Relaxed point defects in Sr2CdO3 (Immm)

Each is one defect in a periodic cell, named by the atoms that it adds and removes. Nearby atoms may have rearranged, and its site needn't be the most stable one. Unless it was free, the lattice is the bulk crystal's, which may come from another functional.

O in place of one Cd atom (Cd8O28Sr18, charge -2), loosely relaxed in r2SCAN:
54
Lattice="0 0 10.5131 10.6078 0 0 5.3039 7.5883 5.2565" pbc="T T T"
O 9.934 0.012 1.277
O 5.397 0.009 1.62
O 2.102 0.005 1.711
O 7.144 2.5 3.53
Sr 10.626 5.017 3.475
Sr 7.037 0.002 3.593
O 3.505 2.506 3.552
O 10.627 2.513 3.587
Cd 1.796 2.544 5.239
Cd 5.314 2.514 5.239
Cd 8.836 2.553 5.24
O 5.334 4.718 5.178
O 8.872 4.986 5.226
O 12.381 5.022 5.231
O 1.774 0.004 5.271
O 8.872 0.001 5.267
O 7.114 2.536 6.908
O 10.633 2.534 6.896
O 3.538 2.551 6.909
Sr 3.629 5.141 6.896
Sr 7.033 5.176 6.907
Sr 3.553 0.002 6.96
Sr 7.069 0.004 6.956
Sr 10.621 5.076 6.98
O 13.812 7.587 7.008
Sr 0.01 0.01 7.097
Sr 5.324 2.554 8.733
Sr 1.775 2.508 8.769
Sr 8.874 2.495 8.776
O 5.319 5.055 8.84
O 8.8 5.064 8.802
O 12.446 5.086 8.789
Sr 5.342 7.579 8.829
Sr 8.876 7.581 8.797
O 10.639 2.873 10.437
Cd 3.499 0.006 10.46
O 3.566 2.597 10.482
O 7.079 2.562 10.488
Cd 3.54 5.04 10.497
Cd 7.109 5.038 10.497
Cd 10.636 5.078 10.489
O 10.618 7.578 10.512
O 5.329 5.075 12.15
Sr 1.731 2.423 12.165
Sr 5.317 2.53 12.236
Sr 8.933 2.45 12.155
O 8.839 5.048 12.165
O 12.42 5.063 12.165
Sr 3.566 5.081 14.031
Sr 7.08 5.076 14.027
O 7.237 7.586 13.974
O 13.942 7.58 13.998
O 10.575 7.578 14.092
Cd 12.314 7.586 15.644

O in place of one Cd atom (Cd8O28Sr18, charge -4), loosely relaxed in r2SCAN:
54
Lattice="0 0 10.5131 10.6078 0 0 5.3039 7.5883 5.2565" pbc="T T T"
Sr 1.603 2.009 1.577
Sr 8.999 2.042 1.589
Sr 5.299 2.43 1.713
O 5.32 0.022 1.815
Sr 10.611 4.879 3.409
O 3.414 2.507 3.491
O 7.188 2.513 3.492
Sr 7.015 0.002 3.634
O 10.601 2.472 3.61
O 5.306 4.755 5.075
O 8.869 4.961 5.166
O 12.35 4.965 5.172
O 5.305 0.289 5.304
Cd 1.811 2.586 5.261
Cd 5.301 2.571 5.262
Cd 8.797 2.594 5.258
O 8.792 0.049 5.383
O 1.816 0.09 5.379
Sr 6.905 5.489 6.845
Sr 14.319 5.487 6.842
O 7.953 7.539 6.832
O 13.303 7.555 6.844
O 3.534 2.603 6.917
O 7.085 2.603 6.914
O 10.607 2.563 6.919
Sr 10.604 5.187 6.95
O 5.325 7.497 6.92
Sr 3.573 0.019 6.968
Sr 7.035 0.025 6.972
Sr 10.607 0.023 7.214
Sr 8.819 2.558 8.72
Sr 12.401 2.567 8.717
Sr 5.307 2.66 8.68
O 5.305 5.072 8.934
O 8.817 5.08 8.859
O 12.391 5.087 8.855
Sr 8.904 7.584 8.89
Sr 5.302 7.566 9.153
O 3.554 2.618 10.444
O 7.053 2.613 10.45
O 10.608 2.749 10.37
Cd 10.614 4.943 10.499
Cd 3.489 4.967 10.53
Cd 7.12 4.951 10.528
O 8.873 5.084 12.113
O 12.342 5.089 12.114
O 5.31 5.082 12.152
Sr 3.506 4.997 13.957
Sr 7.103 5.003 13.96
O 7.25 7.584 13.954
O 13.964 7.579 13.957
O 10.61 7.572 14.059
Cd 8.958 7.573 15.545
Cd 12.266 7.569 15.563

O in place of one Cd atom (Cd8O28Sr18, charge -1, atomic moments summing to 0.9 μB), loosely relaxed in r2SCAN:
54
Lattice="0 0 10.5131 10.6078 0 0 5.3039 7.5883 5.2565" pbc="T T T"
O 5.402 0.006 1.615
O 8.542 0.002 1.658
O 2.005 0.003 1.764
O 7.147 2.494 3.539
Sr 3.57 5.081 3.527
Sr 7.079 5.084 3.529
Sr 7.06 0.004 3.589
O 3.51 2.507 3.567
O 10.619 2.51 3.574
O 8.893 0.003 5.239
Cd 1.799 2.541 5.242
Cd 5.33 2.513 5.231
Cd 8.856 2.543 5.24
O 5.328 4.731 5.2
O 8.874 5.026 5.235
O 12.381 5.043 5.234
O 1.781 0.004 5.275
O 15.182 7.586 6.429
Sr 7.087 0 6.947
O 3.538 2.54 6.906
O 7.119 2.524 6.9
O 10.636 2.523 6.89
Sr 3.605 5.058 6.912
Sr 7.051 5.118 6.92
Sr 3.558 0 6.959
Sr 10.623 5.055 6.981
Sr 0.015 0.001 7.088
O 1.927 0.001 8.738
Sr 5.321 2.552 8.741
Sr 1.775 2.51 8.785
Sr 8.874 2.506 8.782
O 5.314 5.068 8.833
O 8.806 5.07 8.816
O 12.453 5.095 8.792
Sr 5.409 7.584 8.844
Sr 8.894 7.585 8.789
Cd 3.456 0.005 10.471
O 7.077 2.544 10.491
O 3.57 2.56 10.49
O 10.632 2.861 10.459
Cd 7.106 5.044 10.499
Cd 3.551 5.05 10.495
Cd 10.639 5.079 10.486
O 10.635 7.569 10.497
O 5.331 5.075 12.145
Sr 1.749 2.472 12.177
Sr 5.319 2.54 12.238
Sr 8.906 2.533 12.167
O 8.836 5.053 12.166
O 12.43 5.067 12.162
Sr 10.623 5.03 13.996
O 13.937 7.585 14.048
O 10.578 7.583 14.073
Cd 12.241 7.587 15.616

O in place of one Cd atom (Cd8O28Sr18, charge -3, atomic moments summing to 0.9 μB), loosely relaxed in r2SCAN:
54
Lattice="0 0 10.5131 10.6078 0 0 5.3039 7.5883 5.2565" pbc="T T T"
Sr 1.675 2.261 1.611
Sr 8.941 2.265 1.612
O 5.319 0.01 1.651
Sr 5.298 2.485 1.729
Sr 10.609 4.959 3.448
O 3.438 2.512 3.508
O 7.167 2.515 3.5
Sr 7.018 0.002 3.599
O 10.604 2.495 3.59
O 5.304 4.707 5.127
Cd 1.794 2.56 5.247
Cd 8.806 2.571 5.243
O 8.863 4.978 5.209
O 12.356 4.978 5.208
O 1.779 0.046 5.315
O 8.826 0.018 5.32
O 5.305 0.218 5.297
Cd 5.301 2.523 5.258
O 5.33 7.532 6.603
O 10.605 2.547 6.907
O 3.516 2.582 6.927
O 7.101 2.582 6.923
Sr 6.968 5.305 6.867
Sr 14.241 5.285 6.872
O 7.661 7.575 6.926
O 13.598 7.57 6.944
Sr 3.559 0.012 6.972
Sr 7.047 0.014 6.976
Sr 10.609 5.116 6.975
Sr 10.608 0.012 7.157
Sr 1.775 2.523 8.748
Sr 5.309 2.594 8.714
Sr 8.834 2.523 8.752
O 8.807 5.08 8.827
O 12.396 5.082 8.833
O 5.302 5.063 8.87
Sr 8.898 7.587 8.858
Sr 5.3 7.573 8.96
O 10.608 2.81 10.4
O 3.555 2.625 10.471
O 7.054 2.618 10.478
Cd 3.508 5.004 10.508
Cd 7.107 4.993 10.505
Cd 10.614 4.998 10.495
O 8.857 5.073 12.128
O 12.361 5.07 12.132
O 5.311 5.074 12.152
Sr 3.524 5.034 13.993
Sr 7.087 5.039 13.996
O 7.255 7.58 13.969
O 13.958 7.576 13.974
O 10.608 7.574 14.107
Cd 8.894 7.574 15.66
Cd 12.339 7.568 15.678

O in place of one Cd atom (Cd8O28Sr18, charge +1, atomic moments summing to 0.9 μB), loosely relaxed in r2SCAN:
54
Lattice="0 0 10.5131 10.6078 0 0 5.3039 7.5883 5.2565" pbc="T T T"
O 5.35 0.011 1.75
Sr 10.603 5.04 3.51
O 3.507 2.517 3.621
O 7.12 2.494 3.572
O 10.581 2.503 3.575
Sr 3.537 4.993 3.56
O 5.441 0.001 5.243
Cd 5.366 2.425 5.247
Cd 1.755 2.483 5.242
O 5.327 4.634 5.248
O 8.842 5.099 5.245
Cd 8.873 2.515 5.254
O 12.351 5.103 5.251
O 14.911 7.27 5.293
O 14.142 7.583 6.503
O 3.527 2.515 6.876
O 7.137 2.494 6.928
O 10.601 2.519 6.916
Sr 3.54 4.989 6.936
Sr 0.075 0.004 7.004
Sr 7.075 5.099 6.971
Sr 10.594 5.057 6.985
O 7.211 7.582 7.051
Sr 5.378 7.578 8.74
Sr 1.748 2.483 8.8
Sr 5.288 2.529 8.767
Sr 8.852 2.593 8.82
O 5.282 5.063 8.834
O 12.438 5.087 8.813
Sr 8.879 7.577 8.799
Sr 12.441 7.577 8.763
O 8.806 5.058 8.863
O 8.825 0.001 9.343
Cd 3.302 0.003 10.502
Cd 6.699 0.009 10.507
O 3.538 2.469 10.502
O 7.038 2.492 10.508
O 10.623 2.869 10.5
Cd 3.556 5.07 10.506
Cd 7.06 5.084 10.501
Cd 10.665 5.089 10.502
O 7.044 7.586 10.505
O 14.198 7.587 10.503
O 8.823 5.068 12.141
Sr 1.75 2.485 12.211
Sr 5.277 2.546 12.244
Sr 8.855 2.603 12.183
O 5.293 5.082 12.179
O 12.45 5.091 12.191
Sr 8.881 7.578 12.209
Sr 12.434 7.579 12.232
Sr 7.077 5.094 14.038
O 7.208 7.578 13.954
O 10.654 7.578 14.003

Sr in place of one O atom (Cd9O26Sr19, charge +2), relaxed in r2SCAN:
54
Lattice="0 0 10.5131 10.6078 0 0 5.3039 7.5883 5.2565" pbc="T T T"
Sr 5.31 2.537 1.779
Sr 8.838 2.539 1.772
O 5.4 0.003 1.908
O 8.737 0.002 1.894
Sr 3.553 5.064 3.55
Sr 10.588 5.066 3.55
Sr 7.073 -0.001 3.604
Sr 10.555 0.009 3.598
O 3.536 2.553 3.621
O 10.612 2.564 3.621
O 7.091 2.575 3.681
O 1.764 0.007 5.219
O 5.285 0.001 5.252
Cd 1.769 2.435 5.259
Cd 5.29 2.393 5.271
Cd 8.851 2.379 5.269
O 12.374 5.289 5.275
O 5.414 5.551 5.333
O 8.732 5.571 5.331
Cd 12.394 7.585 5.297
Sr 7.097 7.574 5.453
O 7.08 2.492 6.947
O 3.555 2.573 6.893
O 10.57 2.572 6.885
Sr 7.077 4.825 7.039
Sr 3.534 5.054 7.036
Sr 10.615 5.052 7.037
O 1.761 0.01 8.512
O 5.399 0 8.635
Sr 12.374 2.541 8.72
Sr 5.288 2.521 8.803
Sr 8.857 2.521 8.808
O 5.32 5.037 8.869
O 8.835 5.027 8.874
O 12.371 5.013 8.928
Sr 8.892 7.585 8.863
Cd 4.433 0.003 10.509
O 7.069 2.292 10.532
Cd 7.069 5.157 10.506
Cd 10.597 5.196 10.529
Cd 14.158 5.188 10.524
O 14.164 7.582 10.507
O 3.433 2.017 10.595
O 10.721 2.02 10.6
O 5.283 5.019 12.156
O 8.86 5.019 12.151
O 12.37 5.088 12.21
Sr 8.848 7.587 12.222
Sr 12.378 7.58 12.204
Sr 15.896 7.585 12.223
Sr 12.375 2.748 12.308
O 14.039 7.584 13.909
Sr 7.073 5.05 13.965
Cd 15.061 7.584 15.765

Sr in place of one O atom (Cd9O26Sr19, charge +4), relaxed in r2SCAN:
54
Lattice="0 0 10.5131 10.6078 0 0 5.3039 7.5883 5.2565" pbc="T T T"
Cd 7.082 0 0.053
Sr 1.779 -0.001 0.262
Sr 5.308 2.54 1.778
Sr 8.83 2.541 1.777
O 5.374 0.003 1.879
O 8.772 0.005 1.875
Sr 10.541 0 3.595
O 3.512 2.542 3.629
O 10.622 2.548 3.627
Sr 3.56 5.071 3.552
Sr 10.592 5.073 3.551
O 7.067 2.58 3.723
O 1.767 -0.001 5.175
Cd 1.77 2.432 5.266
Cd 5.289 2.366 5.269
Cd 8.86 2.365 5.268
O 12.379 5.321 5.272
O 5.436 5.607 5.384
O 8.716 5.613 5.384
O 7.08 2.491 6.904
O 3.57 2.572 6.862
O 10.584 2.572 6.864
Sr 0.006 0.001 6.969
Sr 3.528 0 6.966
Sr 10.619 5.05 7.037
Sr 14.138 5.052 7.039
Sr 7.075 4.787 7.066
Sr 1.769 2.528 8.731
Sr 5.286 2.508 8.803
Sr 8.86 2.509 8.807
Sr 12.377 7.587 8.833
O 5.32 5.035 8.888
O 8.818 5.032 8.887
Sr 8.908 7.583 8.854
O 12.373 5 8.981
Cd 4.436 0.003 10.465
O 7.069 2.265 10.528
Cd 7.069 5.156 10.52
Cd 10.59 5.216 10.527
Cd 14.162 5.215 10.528
O 10.566 7.583 10.476
O 14.189 7.586 10.475
O 3.409 1.981 10.638
O 10.736 1.979 10.638
O 5.283 5.023 12.124
O 8.873 5.021 12.123
O 12.384 5.094 12.162
Sr 12.377 7.585 12.179
Sr 12.371 2.797 12.325
O 7.071 7.586 13.845
O 10.7 7.583 13.859
O 14.046 7.582 13.87
Sr 7.078 5.057 13.985
Cd 15.034 7.587 15.721

Sr in place of one O atom (Cd9O26Sr19, charge +3, atomic moments summing to 0.4 μB), loosely relaxed in r2SCAN:
54
Lattice="0 0 10.5131 10.6078 0 0 5.3039 7.5883 5.2565" pbc="T T T"
Sr 5.307 2.537 1.776
Sr 8.833 2.538 1.772
O 5.394 0.004 1.895
O 8.749 0.005 1.887
Sr 10.583 0.001 3.578
O 10.6 2.565 3.65
Sr 3.555 5.063 3.554
Sr 10.595 5.065 3.551
O 3.54 2.558 3.653
O 7.075 2.577 3.7
O 1.766 0.002 5.224
Cd 1.769 2.424 5.267
Cd 5.299 2.382 5.271
Cd 8.845 2.379 5.27
O 12.377 5.304 5.279
O 5.42 5.571 5.336
O 8.732 5.588 5.336
Cd 12.391 7.587 5.298
Sr 7.092 7.579 5.472
O 7.075 2.523 6.914
O 3.569 2.578 6.868
O 10.573 2.579 6.867
Sr 3.543 0 6.969
Sr 10.597 0.001 6.969
Sr 3.536 5.058 7.033
Sr 10.613 5.057 7.032
Sr 7.076 4.864 7.071
O 1.763 0.001 8.515
Sr 1.767 2.529 8.712
Sr 5.288 2.514 8.805
Sr 8.858 2.513 8.81
Sr 8.865 7.582 8.839
Sr 12.376 7.586 8.847
O 5.299 5.02 8.908
O 8.842 5.015 8.908
O 12.372 5.003 8.952
Cd 4.44 0.004 10.503
O 7.068 2.281 10.533
Cd 7.069 5.164 10.519
Cd 10.604 5.203 10.528
Cd 14.149 5.2 10.526
O 10.585 7.586 10.493
O 14.167 7.584 10.492
O 3.426 2.007 10.599
O 10.722 2.008 10.599
O 5.276 5.018 12.127
O 8.875 5.017 12.126
O 12.382 5.065 12.168
Sr 12.377 7.586 12.19
Sr 12.372 2.722 12.339
O 10.714 7.583 13.896
O 14.032 7.581 13.911
Sr 7.076 5.055 13.96
Cd 15.044 7.586 15.761

Cd in place of one O atom (Cd10O26Sr18, charge +2), loosely relaxed in r2SCAN:
54
Lattice="0 0 10.5131 10.6078 0 0 5.3039 7.5883 5.2565" pbc="T T T"
O 5.402 0.012 1.796
O 8.746 0.014 1.802
Sr 5.329 2.566 1.779
Sr 3.542 5.037 3.534
Sr 10.606 5.039 3.536
Sr 7.076 5.057 3.532
O 3.511 2.519 3.618
O 10.625 2.525 3.617
O 7.073 2.546 3.701
Cd 5.28 2.421 5.259
Cd 8.868 2.406 5.26
Cd 1.771 2.451 5.269
O 12.378 5.234 5.262
O 5.315 5.304 5.301
O 8.834 5.329 5.302
Cd 12.373 7.583 5.282
Cd 7.066 7.47 5.77
O 3.546 2.546 6.881
O 7.075 2.476 6.881
O 10.6 2.544 6.877
Sr 7.08 4.833 7.029
Sr 10.63 5.037 7.024
Sr 14.128 5.039 7.026
Sr 1.768 2.493 8.804
Sr 5.312 2.526 8.776
Sr 8.833 2.527 8.778
Sr 8.868 7.567 8.798
Sr 12.376 7.57 8.838
Sr 15.887 7.574 8.798
O 5.325 5.037 8.876
O 8.814 5.033 8.874
O 12.372 5.01 8.941
Cd 4.211 0.054 10.476
Cd 9.925 0.055 10.481
O 3.565 2.346 10.543
O 7.071 2.347 10.519
O 10.575 2.354 10.543
Cd 7.071 5.13 10.522
Cd 10.584 5.121 10.517
Cd 14.169 5.122 10.517
O 7.074 7.586 10.479
O 10.56 7.577 10.497
O 14.195 7.575 10.497
O 5.312 5.053 12.143
O 8.849 5.056 12.143
O 12.388 5.065 12.148
Sr 12.377 7.564 12.195
Sr 8.809 2.57 12.291
Sr 12.369 2.688 12.27
Sr 5.322 7.584 12.258
Sr 8.826 7.587 12.258
O 10.704 7.577 13.961
O 14.055 7.576 13.959
O 7.073 7.571 14.051

Cd in place of one O atom (Cd10O26Sr18, charge +4), relaxed in r2SCAN:
54
Lattice="0 0 10.5131 10.6078 0 0 5.3039 7.5883 5.2565" pbc="T T T"
Cd 2.552 0.001 0.019
O 8.937 0.004 1.821
Sr 8.788 2.537 1.777
Sr 5.256 2.549 1.85
O 5.245 0.005 2.062
Sr 7.008 5.044 3.507
Sr 10.532 5.053 3.536
Sr 10.526 0.002 3.602
O 10.57 2.549 3.646
Sr 14.102 5.053 3.576
O 3.449 2.542 3.668
O 7.043 2.57 3.729
O 1.693 0.002 5.227
Cd 1.707 2.431 5.283
Cd 5.249 2.387 5.303
Cd 8.803 2.37 5.286
O 5.32 5.38 5.327
O 12.28 5.419 5.301
Cd 10.416 7.586 5.309
Cd 12.962 7.586 5.312
O 8.738 5.603 5.386
O 7.026 2.528 6.926
O 3.482 2.568 6.885
O 10.525 2.575 6.877
Sr 3.436 0.002 6.972
Sr 14.1 5.054 7.036
Sr 7.012 4.881 7.052
Sr 10.566 5.039 7.108
Sr 5.224 2.536 8.789
Sr 8.794 2.529 8.83
Sr 12.308 2.54 8.766
Sr 12.373 7.586 8.829
O 5.267 5.039 8.906
O 8.751 5.037 8.925
Sr 8.834 7.585 8.925
O 12.346 5.01 8.987
Cd 7.006 5.155 10.54
Cd 14.102 5.214 10.546
O 10.561 7.586 10.531
O 14.124 7.585 10.499
O 3.426 1.989 10.644
O 6.97 2.167 10.556
O 10.615 2.2 10.587
Cd 10.548 5.2 10.559
O 5.223 5.017 12.138
O 8.788 5.026 12.142
O 12.329 5.057 12.186
Sr 15.845 7.586 12.208
Sr 12.31 2.701 12.309
Sr 12.351 7.585 12.253
O 10.527 7.586 13.804
O 6.896 7.581 13.911
O 14.167 7.582 13.987
Cd 15.738 7.583 15.649

Cd in place of one O atom (Cd10O26Sr18, charge +3, atomic moments summing to 0.6 μB), loosely relaxed in r2SCAN:
54
Lattice="0 0 10.5131 10.6078 0 0 5.3039 7.5883 5.2565" pbc="T T T"
O 5.381 0.026 1.82
O 8.767 0.028 1.824
Sr 5.327 2.569 1.789
Sr 8.81 2.571 1.789
O 3.525 2.519 3.631
O 10.609 2.526 3.633
Sr 3.554 5.052 3.562
Sr 10.596 5.055 3.561
O 7.068 2.547 3.72
Cd 5.287 2.332 5.262
Cd 8.862 2.328 5.263
Cd 1.772 2.444 5.264
O 12.378 5.265 5.274
O 5.422 5.523 5.346
Cd 12.375 7.583 5.274
O 8.728 5.531 5.35
Cd 7.071 7.205 5.555
O 7.077 2.45 6.865
O 3.571 2.568 6.857
O 10.582 2.565 6.855
Sr 10.622 5.061 7.025
Sr 14.135 5.064 7.026
Sr 7.075 4.769 7.099
Sr 1.769 2.493 8.787
Sr 5.313 2.526 8.774
Sr 8.832 2.525 8.773
Sr 8.876 7.556 8.81
Sr 12.376 7.554 8.826
Sr 15.881 7.562 8.81
O 5.323 5.035 8.882
O 8.815 5.031 8.882
O 12.372 5.001 8.939
Cd 4.229 0.171 10.5
Cd 9.912 0.172 10.503
O 7.071 2.327 10.526
Cd 7.07 5.144 10.519
Cd 10.593 5.104 10.528
Cd 14.159 5.103 10.529
O 10.569 7.547 10.488
O 14.187 7.545 10.488
O 7.073 7.584 10.472
O 3.553 2.348 10.552
O 10.587 2.349 10.552
O 5.307 5.048 12.147
O 8.85 5.05 12.146
O 12.383 5.029 12.186
Sr 12.377 7.536 12.207
Sr 5.303 7.584 12.249
Sr 8.843 7.587 12.246
Sr 12.371 2.649 12.276
Sr 7.079 5.007 13.963
O 7.075 7.572 13.952
O 10.694 7.584 13.966
O 14.057 7.58 13.968

Cd in place of one O atom (Cd10O26Sr18, charge +1, atomic moments summing to 0.7 μB), relaxed in r2SCAN:
54
Lattice="0 0 10.5131 10.6078 0 0 5.3039 7.5883 5.2565" pbc="T T T"
Cd 4.222 0.015 0.02
Cd 9.928 0.003 0.023
O 5.461 0.001 1.814
O 8.691 0 1.817
Sr 5.334 2.562 1.774
Sr 3.537 5.032 3.525
Sr 10.612 5.028 3.527
Sr 7.075 5.053 3.537
O 3.493 2.509 3.589
O 7.052 2.53 3.645
O 10.656 2.508 3.576
O 8.884 0.033 5.264
Cd 1.77 2.443 5.26
Cd 5.281 2.527 5.259
Cd 8.867 2.515 5.255
O 8.871 4.896 5.271
O 5.28 4.963 5.276
O 12.378 5.218 5.256
Cd 12.378 7.583 5.294
Cd 7.073 7.578 5.707
O 3.518 2.527 6.903
O 7.059 2.477 6.937
O 10.644 2.525 6.91
Sr 7.08 4.842 7
Sr 10.64 5.019 7.026
Sr 14.116 5.021 7.029
Sr 1.767 2.515 8.792
Sr 5.311 2.544 8.778
Sr 8.837 2.545 8.778
O 5.341 5.065 8.85
O 8.793 5.063 8.841
Sr 8.902 7.581 8.817
Sr 15.852 7.586 8.817
O 12.382 5.033 8.905
Sr 12.376 7.581 8.885
O 7.075 2.361 10.514
O 3.564 2.615 10.53
O 10.575 2.644 10.53
Cd 3.561 5.035 10.512
Cd 7.073 5.139 10.515
Cd 10.582 5.052 10.513
O 7.075 7.584 10.464
O 10.562 7.562 10.524
O 5.332 5.058 12.156
O 8.82 5.061 12.166
O 12.395 5.096 12.18
Sr 5.308 7.584 12.242
Sr 8.833 7.583 12.25
Sr 12.377 7.579 12.203
Sr 8.805 2.565 12.288
Sr 12.368 2.725 12.264
O 7.059 7.576 13.986
O 10.694 7.576 14.007
O 14.064 7.579 14.007
